Relaxed crystal structures

ReCo (Pmma), relaxed in r2SCAN:
{"group": "Pmma", "cell": {"a": 4.182, "b": 2.632, "c": 4.504}, "sites": [["Co", "2e", 0.25, 0, 0.3387], ["Re", "2f", 0.25, 0.5, 0.8251]]}

CrRe3B2 (Fmm2), relaxed in r2SCAN:
{"group": "Fmm2", "cell": {"a": 4.522, "b": 7.695, "c": 7.613}, "sites": [["Cr", "4a", 0, 0, 0.166], ["Re", "4a", 0, 0, 0.8321], ["Re", "8c", 0, 0.3345, -0.0003], ["B", "8b", 0.25, 0.25, 0.2474]]}

ReRu (Pmma), relaxed in r2SCAN:
{"group": "Pmma", "cell": {"a": 4.335, "b": 2.743, "c": 4.727}, "sites": [["Ru", "2e", 0.25, 0, 0.3267], ["Re", "2f", 0.25, 0.5, 0.8328]]}

Re3Ru2Be (P-62m), relaxed in r2SCAN:
{"group": "P-62m", "cell": {"a": 4.658, "c": 4.325}, "sites": [["Be", "1a", 0, 0, 0], ["Ru", "2c", "1/3", "2/3", 0], ["Re", "3g", 0.3182, 0, 0.5]]}

VRe3Ru2 (P-62m), relaxed in r2SCAN:
{"group": "P-62m", "cell": {"a": 4.725, "c": 4.382}, "sites": [["V", "1a", 0, 0, 0], ["Ru", "2c", "1/3", "2/3", 0], ["Re", "3g", 0.33, 0, 0.5]]}

TiRe3B2 (Fmm2), relaxed in r2SCAN:
{"group": "Fmm2", "cell": {"a": 4.649, "b": 7.772, "c": 7.669}, "sites": [["Ti", "4a", 0, 0, 0.168], ["Re", "4a", 0, 0, 0.8307], ["Re", "8c", 0, 0.331, 0.0041], ["B", "8b", 0.25, 0.25, 0.254]]}

Re2CoRu (Pmm2), relaxed in r2SCAN:
{"group": "Pmm2", "cell": {"a": 4.266, "b": 2.694, "c": 4.645}, "sites": [["Co", "1a", 0, 0, 0.335], ["Ru", "1c", 0.5, 0, 0.6719], ["Re", "1b", 0, 0.5, 0.8468], ["Re", "1d", 0.5, 0.5, 0.1848]]}
